Relaxed structures from a DFT study of Li on C's site in C (Fd-3m)

They can include metastable forms and reference structures, such as a clean host or a free molecule. Learned potentials proposed many of the starting structures, and made any amorphous part.

A periodic cell (C255Li, charge -1, net moment 2 μB), relaxed in DD-r2SCAN (17.3% exact exchange):
256
Lattice="-7.0916 7.0916 7.0916 7.0916 -7.0916 7.0916 7.0916 7.0916 -7.0916" pbc="T T T"
C 6.204 7.977 -4.434
C 3.549 3.548 -3.543
C 5.32 5.318 -3.546
C 7.09 7.088 -3.547
C 2.662 2.662 -2.655
C 4.439 4.432 -2.658
C 8.007 4.436 -2.689
C 6.21 6.198 -2.663
C 4.431 7.994 -2.678
C 3.55 1.78 -1.767
C 1.774 3.548 -1.769
C 5.343 3.544 -1.783
C 8.873 3.542 -1.78
C 3.537 5.323 -1.781
C 7.119 5.296 -1.801
C 5.313 7.097 -1.785
C 3.541 8.869 -1.776
C 6.327 4.351 -1.009
C 4.305 6.332 -1.014
C 2.659 0.888 -0.884
C 6.204 0.889 -0.886
C 13.295 0.885 -0.885
C 7.996 2.643 -0.885
C 0.884 2.658 -0.884
C 4.438 2.672 -0.879
C 2.659 4.432 -0.878
C 7.981 6.198 -0.892
C 2.639 7.994 -0.886
C 6.202 7.975 -0.884
C 4.43 9.751 -0.887
C 3.546 0.002 0.001
C 7.089 0.002 0
C 1.762 1.763 0.005
C 5.318 1.781 0.001
C 8.873 1.764 -0.004
C 12.409 1.772 0
C -0.002 3.545 0.002
C 3.533 3.543 0.027
C 7.102 3.543 -0.025
C 1.771 5.318 0.003
Li 5.315 5.271 0.001
C 3.533 7.096 -0.004
C 1.763 8.871 -0.001
C 5.318 8.862 0
C 2.66 -0.887 0.885
C 6.203 -0.886 0.886
C 9.749 -0.887 0.887
C 0.88 0.88 0.886
C 4.431 0.889 0.887
C 7.976 0.888 0.885
C 11.523 0.885 0.886
C 2.638 2.643 0.886
C 6.197 2.672 0.881
C 9.751 2.658 0.885
C 0.882 4.43 0.89
C 7.976 4.432 0.879
C 2.654 6.198 0.893
C 0.883 7.977 0.887
C 4.433 7.975 0.885
C 2.659 9.75 0.885
C 0.886 11.523 0.885
C 4.308 4.35 1.01
C 6.331 6.331 1.013
C 10.636 -1.773 1.773
C 1.771 -0.002 1.772
C 5.317 0.002 1.772
C 8.86 0.001 1.771
C 12.409 -0.001 1.772
C -0.004 1.77 1.774
C 3.541 1.768 1.777
C 7.085 1.78 1.768
C 10.636 1.774 1.771
C 1.762 3.542 1.781
C 5.291 3.543 1.785
C 8.861 3.548 1.77
C -0.003 5.317 1.774
C 3.516 5.295 1.802
C 7.099 5.323 1.781
C 1.77 7.088 1.773
C 5.322 7.096 1.785
C -0.001 8.862 1.77
C 3.546 8.861 1.772
C -1.773 10.637 1.773
C 1.776 10.636 1.769
C 0 12.409 1.771
C 6.204 -2.659 2.659
C 9.75 -2.659 2.659
C 0.889 -0.889 2.655
C 4.433 -0.887 2.658
C 7.972 -0.886 2.655
C 11.523 -0.887 2.658
C 2.657 0.883 2.661
C 6.202 0.888 2.659
C 9.747 0.888 2.655
C 4.432 2.643 2.68
C 0.88 2.656 2.663
C 7.973 2.662 2.656
C -0.889 4.432 2.661
C 2.628 4.436 2.69
C 6.196 4.432 2.659
C -2.66 6.205 2.66
C 0.881 6.203 2.664
C 4.425 6.198 2.664
C -0.889 7.972 2.654
C 2.659 7.974 2.659
C -2.658 9.75 2.659
C 0.888 9.748 2.654
C -0.885 11.522 2.657
C 7.091 -3.544 3.548
C 1.789 -1.777 3.529
C 5.318 -1.773 3.545
C 8.855 -1.772 3.538
C 3.546 -0.002 3.547
C 7.088 0.001 3.543
C 10.633 0.002 3.539
C -1.775 1.78 3.537
C 1.77 1.77 3.549
C 8.86 1.775 3.543
C 7.087 3.548 3.544
C -1.775 5.318 3.547
C 5.315 5.318 3.547
C -3.544 7.093 3.549
C -0.002 7.089 3.545
C 3.545 7.088 3.548
C -1.77 8.855 3.536
C 1.774 8.862 3.544
C 0.006 10.634 3.537
C 5.313 1.763 3.557
C -0.005 3.544 3.55
C 3.537 3.542 3.556
C 1.754 5.314 3.564
C 6.204 -4.429 4.438
C 4.433 -2.66 4.432
C 7.976 -2.659 4.433
C 2.663 -0.889 4.429
C 6.204 -0.887 4.432
C 9.732 -0.887 4.415
C 0.885 0.883 4.433
C 4.432 0.88 4.439
C 7.973 0.888 4.43
C -0.89 2.659 4.433
C 2.655 2.656 4.438
C 6.202 2.658 4.434
C 9.747 2.662 4.43
C -2.661 4.432 4.433
C 0.875 4.432 4.443
C 4.428 4.43 4.436
C 7.977 4.432 4.433
C -4.428 6.205 4.438
C -0.889 6.205 4.435
C 2.654 6.203 4.437
C 6.204 6.204 4.435
C -2.658 7.98 4.434
C 0.887 7.975 4.432
C 4.431 7.977 4.435
C -0.888 9.735 4.413
C 2.664 9.748 4.43
C 7.091 -5.317 5.322
C 5.318 -3.544 5.321
C 3.547 -1.774 5.318
C 7.09 -1.773 5.319
C 1.773 -0.003 5.319
C 5.317 -0.004 5.322
C 8.856 0.002 5.316
C -0.003 1.769 5.321
C 3.544 1.77 5.322
C 7.088 1.774 5.319
C -1.775 3.545 5.32
C 1.768 3.544 5.323
C 5.316 3.545 5.32
C 8.861 3.547 5.319
C -3.545 5.319 5.322
C -0.007 5.318 5.325
C 3.544 5.317 5.321
C 7.09 5.319 5.32
C -5.317 7.093 5.322
C -1.774 7.093 5.32
C 1.773 7.089 5.32
C 5.318 7.091 5.32
C 0.003 8.86 5.315
C 3.548 8.862 5.319
C 4.432 -4.433 6.206
C 2.661 -2.661 6.203
C 6.204 -2.659 6.207
C 4.432 -0.889 6.206
C 7.975 -0.887 6.206
C 2.661 0.886 6.206
C 6.203 0.885 6.206
C 0.885 2.659 6.208
C 4.431 2.659 6.207
C 7.972 2.663 6.205
C -4.433 4.432 6.205
C -0.89 4.432 6.208
C 2.657 4.432 6.207
C 6.203 4.432 6.206
C -6.206 6.205 6.206
C -2.659 6.206 6.207
C 0.883 6.205 6.207
C 4.432 6.203 6.207
C 2.664 7.972 6.207
C 3.546 -3.546 7.091
C 1.773 -1.774 7.09
C 5.318 -1.774 7.092
C 0.011 0.005 7.096
C 3.546 -0.001 7.093
C 7.089 -0.001 7.092
C 1.781 1.78 7.093
C 5.318 1.772 7.092
C -3.546 3.545 7.091
C -0.002 3.545 7.093
C 3.547 3.547 7.093
C 7.089 3.547 7.091
C -5.319 5.318 7.091
C -1.774 5.319 7.092
C 1.771 5.318 7.093
C 5.318 5.317 7.092
C 3.547 7.088 7.091
C 7.088 7.088 7.093
C 6.203 -4.433 7.978
C 4.431 -2.659 7.978
C 2.66 -0.887 7.978
C 6.203 -0.889 7.978
C 0.905 0.902 7.978
C 4.432 0.885 7.978
C -0.887 2.659 7.979
C 2.663 2.663 7.979
C 6.204 2.659 7.978
C -2.658 4.432 7.976
C 0.885 4.432 7.979
C 4.432 4.432 7.978
C 6.203 6.203 7.977
C 5.317 -3.544 8.863
C 3.545 -1.773 8.865
C 1.779 0.002 8.868
C 5.318 -0.003 8.862
C 0.002 1.777 8.868
C 3.547 1.774 8.866
C -1.773 3.545 8.864
C 1.774 3.547 8.865
C -3.541 5.318 8.859
C -0.004 5.319 8.863
C 4.431 -4.428 9.746
C -4.423 4.432 9.741
C 2.659 -2.659 9.751
C 0.903 -0.888 9.769
C -0.888 0.902 9.77
C 2.663 0.888 9.754
C -2.658 2.659 9.751
C 0.888 2.662 9.754
C 3.544 -3.544 10.636
C 1.78 -1.772 10.646
C 0.002 0.002 10.645
C -1.773 1.78 10.647
C 1.775 1.775 10.641
C -3.543 3.544 10.634
C 0.888 0.888 11.529

A periodic cell (C255Li, charge +1, net moment 2 μB), relaxed in r2SCAN:
256
Lattice="-7.1201 7.1201 7.1201 7.1201 -7.1201 7.1201 7.1201 7.1201 -7.1201" pbc="T T T"
C 7.119 5.34 -5.34
C 5.339 7.12 -5.339
C 6.229 4.45 -4.45
C 4.449 6.23 -4.449
C 3.561 3.561 -3.56
C 5.34 5.34 -3.561
C 3.562 7.124 -3.559
C 2.673 2.673 -2.669
C 9.781 2.665 -2.666
C 8.009 4.448 -2.672
C 4.451 4.45 -2.671
C 2.677 6.239 -2.669
C 6.23 6.229 -2.673
C 4.451 8.012 -2.671
C 2.669 9.791 -2.669
C 3.559 1.78 -1.78
C 7.116 1.778 -1.779
C 10.648 1.776 -1.761
C 1.79 3.57 -1.776
C 5.339 3.557 -1.783
C 8.897 3.559 -1.78
C 3.563 5.343 -1.781
C 7.12 5.336 -1.785
C 1.782 7.125 -1.778
C 5.341 7.119 -1.783
C 3.56 8.901 -1.78
C 1.778 10.681 -1.779
C 2.668 0.892 -0.891
C 6.226 0.889 -0.888
C 9.757 0.883 -0.861
C 0.908 2.686 -0.87
C 4.449 2.669 -0.89
C 8.005 2.667 -0.888
C 6.23 4.442 -0.898
C 2.676 4.455 -0.886
C 0.894 6.24 -0.884
C 4.452 6.229 -0.894
C 2.671 8.012 -0.89
C 0.889 9.792 -0.889
C 3.558 -0.001 0
C 7.113 -0.001 0.004
C 10.669 -0.003 0.011
C 1.785 1.781 0.007
C 5.338 1.779 0.001
C 8.885 1.779 0.013
C 0.002 3.57 0.011
C 3.561 3.56 0.002
C 7.118 3.556 -0.003
C 1.781 5.344 0.003
C 5.34 5.328 -0.014
C 0 7.125 0.004
C 3.56 7.12 -0.001
C 1.78 8.899 0.002
C -0.001 10.681 0
C 2.667 -0.889 0.889
C 6.227 -0.89 0.893
C 9.784 -0.894 0.898
C 13.347 -0.889 0.89
C 0.888 0.892 0.89
C 4.448 0.89 0.891
C 8 0.889 0.898
C 11.566 0.889 0.894
C -0.891 2.673 0.894
C 2.673 2.672 0.894
C 6.228 2.668 0.89
C 9.788 2.668 0.893
C 4.451 4.448 0.889
C 8.012 4.443 0.885
C 0.892 4.455 0.898
C -0.89 6.239 0.898
C 2.671 6.232 0.892
C 6.236 6.201 0.858
C 0.889 8.012 0.893
C 4.453 8.007 0.883
C -0.891 9.791 0.891
C 2.666 9.792 0.888
C 0.888 11.571 0.889
C 5.343 7.101 1.75
C 3.561 -1.782 1.782
C 7.119 -1.778 1.782
C 10.679 -1.781 1.783
C 1.779 -0.001 1.78
C 5.338 0 1.781
C 8.896 0.001 1.784
C -0.001 1.78 1.781
C 3.56 1.78 1.782
C 7.115 1.78 1.784
C 10.678 1.78 1.782
C -1.781 3.561 1.782
C 1.78 3.56 1.783
C 5.339 3.558 1.779
C 8.9 3.558 1.78
C -0.002 5.343 1.784
C 3.559 5.34 1.78
C 7.122 5.329 1.771
C -1.781 7.124 1.784
C 1.777 7.12 1.782
C -0.001 8.901 1.781
C 3.574 8.89 1.796
C -1.781 10.679 1.782
C 1.781 10.678 1.782
C 2.666 -2.667 2.669
C 6.232 -2.662 2.675
C 9.791 -2.669 2.672
C 0.889 -0.89 2.668
C 4.449 -0.888 2.671
C 8.01 -0.886 2.673
C -0.891 0.89 2.67
C 2.669 0.89 2.67
C 6.227 0.891 2.672
C 9.789 0.891 2.672
C -2.671 2.67 2.671
C 0.889 2.669 2.671
C 4.449 2.669 2.671
C 8.009 2.67 2.671
C 2.667 4.448 2.672
C 6.229 4.446 2.668
C -0.892 4.45 2.672
C -2.671 6.23 2.671
C 0.885 6.229 2.673
C 4.45 6.226 2.672
C -0.892 8.012 2.672
C 2.661 8.007 2.675
C -2.67 9.79 2.671
C 0.887 9.79 2.671
C 7.138 -3.529 3.565
C 1.78 -1.781 3.561
C 5.341 -1.776 3.562
C 8.911 -1.766 3.561
C 0 -0.001 3.559
C 3.56 0 3.559
C 7.12 0.003 3.562
C -1.781 1.78 3.56
C 1.779 1.779 3.559
C 5.339 1.78 3.561
C 8.899 1.781 3.562
C -3.56 3.559 3.561
C -0.005 3.557 3.561
C 3.558 3.558 3.56
C 7.119 3.56 3.56
C -1.783 5.34 3.562
C 1.765 5.328 3.561
C 5.335 5.337 3.557
C -3.561 7.12 3.56
C -0.005 7.119 3.562
C 3.528 7.101 3.565
C -1.781 8.9 3.561
C 1.775 8.898 3.562
C -0.001 10.679 3.559
C 2.671 -0.89 4.448
C 0.89 0.889 4.448
C 4.451 0.891 4.449
C -0.893 2.668 4.449
C 2.669 2.668 4.449
C 8.008 4.451 4.449
C 6.218 6.229 4.439
C -0.892 9.788 4.449
C 4.453 -2.662 4.454
C 8.038 -2.638 4.457
C 6.231 -0.883 4.453
C 8.01 0.893 4.452
C 6.229 2.671 4.451
C -2.672 4.45 4.451
C 0.88 4.442 4.452
C 4.446 4.446 4.451
C -0.894 6.229 4.452
C 2.637 6.201 4.457
C -2.672 8.01 4.451
C 0.882 8.008 4.453
C 6.363 -4.253 4.584
C 4.251 7.876 4.584
C 7.126 -5.318 5.347
C 3.56 -1.778 5.34
C 7.126 -1.764 5.347
C 1.782 -0.001 5.335
C 5.341 0.003 5.341
C 0 1.778 5.337
C 3.562 1.78 5.337
C 7.12 1.782 5.341
C -1.782 3.559 5.34
C 1.776 3.556 5.339
C 5.339 3.56 5.34
C -3.562 5.34 5.341
C -0.007 5.336 5.342
C 3.549 5.329 5.344
C 7.116 5.344 5.337
C -1.783 7.119 5.341
C 1.763 7.113 5.347
C 5.317 7.113 5.347
C 5.343 -3.529 5.359
C 6.218 -6.219 6.232
C 4.45 -4.451 6.234
C 2.67 -2.672 6.228
C 0.894 -0.895 6.221
C 4.452 -0.886 6.232
C -0.889 0.888 6.224
C 2.677 0.889 6.222
C 6.23 0.893 6.232
C -2.671 2.67 6.229
C 0.89 2.667 6.227
C 4.449 2.67 6.23
C -0.894 4.448 6.23
C 2.663 4.443 6.234
C -4.453 4.451 6.23
C 6.227 4.451 6.23
C -2.673 6.23 6.231
C 0.879 6.225 6.236
C 6.236 -2.638 6.259
C 4.433 6.211 6.25
C 7.116 -7.117 7.117
C 5.335 -5.336 7.124
C 3.559 -3.56 7.121
C 1.781 -1.783 7.117
C 5.34 -1.766 7.133
C 0.006 -0.007 7.105
C 3.563 0.001 7.118
C -1.779 1.778 7.116
C 1.791 1.779 7.106
C 5.34 1.781 7.121
C -3.559 3.558 7.123
C -0.001 3.559 7.119
C 3.559 3.558 7.122
C -5.342 5.341 7.12
C -1.781 5.339 7.122
C 1.775 5.337 7.123
C 5.338 5.334 7.127
C 4.451 -2.669 8.013
C 2.676 -0.894 8.005
C 0.917 0.883 7.978
C 4.451 0.891 8.01
C -0.888 2.665 8.003
C 2.671 2.668 8.009
C 0.887 4.448 8.012
C 4.447 4.446 8.014
C -2.673 4.453 8.008
C 3.561 -1.781 8.9
C 1.79 -0.003 8.891
C 0.017 1.776 8.87
C 3.561 1.78 8.9
C -1.771 3.544 8.916
C 1.779 3.56 8.9
C -0.757 0.756 9.593
C -2.721 2.719 9.741
C 2.673 -2.674 9.789
C 0.908 -0.91 9.775
C 2.673 0.889 9.788
C 0.893 2.669 9.792
C 1.785 -1.786 10.679
C 0.006 -0.007 10.658
C 1.782 1.784 10.677
C -3.546 3.544 10.691
Li -1.446 1.444 11.016
C 2.668 -0.889 11.569
C 0.89 0.901 11.559
C 1.775 0.003 12.458
C 0.885 -0.886 13.347

A periodic cell (C255Li, net moment 3 μB), relaxed in r2SCAN:
256
Lattice="-7.1201 7.1201 7.1201 7.1201 -7.1201 7.1201 7.1201 7.1201 -7.1201" pbc="T T T"
C 8.01 6.228 -4.451
C 6.228 8.01 -4.451
C 3.561 3.562 -3.559
C 5.34 5.34 -3.561
C 7.118 7.118 -3.559
C 2.672 2.672 -2.668
C 8.032 4.447 -2.692
C 4.452 4.453 -2.672
C 6.227 6.227 -2.672
C 4.447 8.03 -2.69
C 3.561 1.781 -1.778
C 5.349 3.548 -1.792
C 1.78 3.562 -1.778
C 8.908 3.555 -1.785
C 7.133 5.33 -1.793
C 3.55 5.35 -1.79
C 5.329 7.131 -1.79
C 3.556 8.907 -1.784
C 6.366 4.316 -1.027
C 4.327 6.355 -1.013
C 2.669 0.888 -0.888
C 8.031 2.648 -0.893
C 0.888 2.669 -0.888
C 4.453 2.668 -0.887
C 2.668 4.453 -0.887
C 8.011 6.227 -0.887
C 2.649 8.03 -0.892
C 6.227 8.012 -0.887
C 3.559 -0.001 0.001
C 1.769 1.77 0.002
C 5.339 1.778 0
C 8.909 1.77 -0.001
C 3.546 3.547 0.01
C 7.132 3.548 -0.01
C -0.002 3.56 0.001
C 1.778 5.34 0
Li 5.339 5.309 0.006
C 3.549 7.131 -0.01
C 1.77 8.909 -0.002
C 9.79 -0.891 0.889
C 0.883 0.884 0.891
C 4.448 0.887 0.891
C 8.01 0.888 0.888
C 11.57 0.89 0.889
C 2.647 2.647 0.894
C 6.226 2.668 0.887
C 9.791 2.669 0.888
C 0.886 4.449 0.891
C 8.011 4.453 0.887
C 2.668 6.227 0.887
C 0.888 8.01 0.888
C 4.452 8.012 0.887
C 2.669 9.791 0.888
C 0.889 11.57 0.889
C 4.31 4.313 1.029
C 6.354 6.358 1.014
C 10.68 -1.78 1.779
C 1.777 -0.003 1.78
C 5.339 -0.001 1.78
C 8.897 0 1.778
C 12.459 -0.001 1.779
C -0.004 1.777 1.781
C 3.555 1.771 1.785
C 7.118 1.781 1.778
C 10.679 1.782 1.778
C 5.329 3.548 1.793
C 1.77 3.555 1.785
C 8.898 3.562 1.778
C -0.002 5.339 1.78
C 3.546 5.33 1.793
C 7.129 5.35 1.79
C 1.78 7.118 1.778
C 5.349 7.131 1.791
C 0 8.897 1.777
C 3.561 8.899 1.778
C -1.78 10.68 1.779
C 1.782 10.679 1.777
C -0.001 12.459 1.779
C 6.229 -2.67 2.67
C 9.789 -2.669 2.669
C 4.45 -0.891 2.67
C 8.004 -0.89 2.665
C 11.569 -0.889 2.668
C 2.666 0.884 2.673
C 6.228 0.888 2.67
C 9.787 0.892 2.665
C 4.446 2.648 2.692
C 0.884 2.666 2.674
C 8.007 2.672 2.668
C -0.892 4.45 2.67
C 2.647 4.446 2.693
C 6.226 4.453 2.672
C -2.67 6.229 2.67
C 0.888 6.228 2.67
C 4.452 6.227 2.672
C -0.89 8.004 2.664
C 2.672 8.007 2.668
C -2.669 9.789 2.669
C 0.893 9.786 2.664
C -0.89 11.569 2.667
C 7.12 -3.558 3.562
C 1.789 -1.782 3.55
C 5.34 -1.78 3.56
C 8.891 -1.779 3.551
C 3.559 -0.003 3.562
C 7.117 0 3.558
C 10.676 0.004 3.553
C -1.782 1.789 3.551
C 1.777 1.777 3.563
C 5.338 1.77 3.57
C 8.897 1.782 3.558
C -0.004 3.559 3.563
C 3.555 3.555 3.569
C 7.117 3.562 3.559
C -1.781 5.34 3.56
C 1.769 5.338 3.57
C 5.339 5.34 3.561
C -3.558 7.12 3.562
C 0 7.117 3.558
C 3.561 7.118 3.559
C -1.779 8.89 3.55
C 1.782 8.897 3.558
C 0.004 10.675 3.551
C 2.671 -0.892 4.45
C 9.77 -0.888 4.43
C 8.005 0.892 4.447
C 9.787 2.675 4.447
C -2.669 8.008 4.45
C 0.893 8.004 4.447
C -0.887 9.768 4.428
C 2.675 9.786 4.447
C 6.23 -4.445 4.456
C 4.451 -2.67 4.45
C 8.008 -2.669 4.45
C 6.229 -0.891 4.45
C 0.887 0.887 4.453
C 4.449 0.884 4.456
C -0.893 2.671 4.45
C 2.666 2.666 4.456
C 6.228 2.669 4.452
C 0.883 4.449 4.456
C 4.448 4.449 4.453
C -2.671 4.451 4.45
C 8.01 4.451 4.451
C -4.445 6.23 4.456
C -0.891 6.229 4.45
C 2.669 6.228 4.452
C 6.23 6.231 4.453
C 4.451 8.01 4.451
C 7.12 -5.338 5.343
C 5.34 -3.558 5.343
C 3.561 -1.781 5.34
C 7.119 -1.78 5.34
C 1.779 -0.002 5.342
C 5.339 -0.003 5.343
C 8.892 0.004 5.336
C -0.003 1.779 5.342
C 3.559 1.777 5.343
C 7.117 1.782 5.34
C -1.781 3.561 5.34
C 1.777 3.559 5.343
C 5.339 3.56 5.341
C 8.897 3.562 5.34
C -3.558 5.34 5.343
C -0.003 5.339 5.343
C 3.559 5.339 5.341
C 7.119 5.34 5.341
C -5.339 7.12 5.343
C -1.78 7.119 5.34
C 1.782 7.117 5.34
C 5.34 7.12 5.341
C 0.004 8.891 5.336
C 3.562 8.897 5.34
C 6.229 -6.231 6.231
C 4.45 -4.451 6.23
C 2.672 -2.671 6.229
C 6.229 -2.669 6.231
C 4.45 -0.892 6.231
C 8.007 -0.889 6.229
C 2.671 0.89 6.232
C 6.229 0.89 6.23
C -2.672 2.672 6.229
C 0.89 2.671 6.232
C 4.45 2.67 6.231
C 8.004 2.675 6.23
C 2.669 4.45 6.231
C -4.451 4.451 6.23
C -0.892 4.45 6.231
C 6.228 4.451 6.231
C -6.231 6.229 6.231
C -2.67 6.229 6.231
C 0.889 6.229 6.23
C 4.451 6.229 6.231
C -0.89 8.007 6.229
C 2.675 8.004 6.23
C 5.339 -5.341 7.12
C 3.56 -3.56 7.119
C 1.781 -1.78 7.12
C 5.339 -1.781 7.12
C 0.01 0.011 7.13
C 3.56 -0.001 7.121
C 7.119 -0.001 7.119
C -1.781 1.781 7.12
C 1.789 1.789 7.122
C 5.339 1.78 7.12
C -3.561 3.56 7.119
C -0.001 3.561 7.121
C 3.562 3.562 7.121
C 7.117 3.562 7.119
C -5.341 5.34 7.12
C -1.781 5.34 7.12
C 1.779 5.34 7.12
C 5.339 5.34 7.12
C -0.001 7.119 7.12
C 3.562 7.117 7.12
C 7.117 7.117 7.121
C 6.228 -4.451 8.01
C 4.45 -2.669 8.009
C 2.672 -0.889 8.011
C 6.229 -0.892 8.009
C 0.91 0.91 8.013
C 4.45 0.89 8.01
C -0.89 2.672 8.011
C 2.675 2.675 8.011
C 6.229 2.67 8.009
C -2.669 4.45 8.009
C 0.889 4.451 8.01
C 4.451 4.451 8.01
C -4.451 6.229 8.01
C -0.892 6.229 8.009
C 6.228 6.229 8.01
C 5.339 -3.558 8.898
C 3.56 -1.78 8.9
C 1.787 0.004 8.904
C 5.34 -0.003 8.898
C 0.003 1.788 8.904
C 3.562 1.782 8.9
C -1.78 3.561 8.9
C 1.782 3.562 8.901
C -3.558 5.339 8.898
C -0.003 5.34 8.898
C 4.449 -4.445 9.785
C 2.671 -2.669 9.79
C 0.909 -0.888 9.81
C -0.888 0.91 9.811
C 2.674 0.893 9.793
C -2.669 2.671 9.79
C 0.892 2.675 9.793
C -4.445 4.449 9.784
C 3.559 -3.558 10.678
C 1.788 -1.779 10.689
C 0.003 0.004 10.688
C -1.779 1.789 10.689
C 1.782 1.782 10.683
C -3.558 3.559 10.678
C 0.892 0.893 11.575
